Relaxed structures: I4/mmm In(101) on R-3m Bi(0001)

13 cells of In(101) on 7 of Bi(0001), with [35-3] along [41-50]; the film is strained by +0.4% and −0.2% in the plane and +0.1% along its normal. The learned potential PET-MAD placed the film on the substrate, for up to three pairs of terminations. DFT then relaxed up to 6 Å on each side of the interface, with the rest of the substrate held and the rest of the film rigid, and the same atoms of each slab alone.

The strained slab of I4/mmm In(101) alone (In65), relaxed in r2SCAN+rVV10:
65
Lattice="-2.2618 11.7529 0 -9.0474 -7.8353 0 0 0 24" pbc="T T F"
In -7.415 -6.019 6.703
In -7.237 -2.706 6.701
In -4.284 -1.193 6.701
In -10.019 -0.897 6.702
In -1.328 0.311 6.703
In -7.066 0.613 6.703
In -4.111 2.124 6.704
In -9.85 2.42 6.703
In -1.151 3.624 6.705
In -6.893 3.93 6.705
In -3.932 5.437 6.702
In -6.717 7.244 6.702
In -3.758 8.75 6.701
In -8.196 -4.272 9.389
In -5.238 -2.762 9.388
In -2.281 -1.259 9.388
In -8.021 -0.958 9.388
In -5.065 0.551 9.389
In -2.107 2.058 9.39
In -7.848 2.359 9.389
In -4.89 3.868 9.389
In -10.632 4.165 9.389
In -1.933 5.373 9.389
In -7.675 5.676 9.389
In -4.716 7.181 9.388
In -1.757 8.686 9.388
In -9.289 -5.901 11.989
In -6.331 -4.394 11.989
In -3.373 -2.887 11.989
In -9.115 -2.586 11.989
In -6.157 -1.079 11.989
In -3.199 0.428 11.989
In -8.941 0.729 11.989
In -5.983 2.236 11.989
In -3.026 3.743 11.989
In -8.767 4.044 11.989
In -5.809 5.551 11.989
In -2.852 7.057 11.989
In -2.678 10.372 11.989
In -7.361 -5.99 14.618
In -7.187 -2.675 14.618
In -4.23 -1.168 14.618
In -9.971 -0.867 14.618
In -1.272 0.339 14.618
In -7.013 0.64 14.618
In -4.056 2.147 14.618
In -9.797 2.448 14.618
In -1.098 3.654 14.618
In -6.839 3.955 14.618
In -3.882 5.462 14.618
In -6.665 7.27 14.618
In -3.708 8.777 14.618
In -8.219 -4.258 17.323
In -5.261 -2.751 17.323
In -2.303 -1.244 17.323
In -8.045 -0.943 17.323
In -5.087 0.564 17.323
In -2.129 2.071 17.323
In -7.871 2.372 17.323
In -4.913 3.879 17.323
In -10.654 4.18 17.323
In -1.955 5.386 17.323
In -7.697 5.687 17.323
In -4.739 7.194 17.323
In -1.781 8.701 17.323
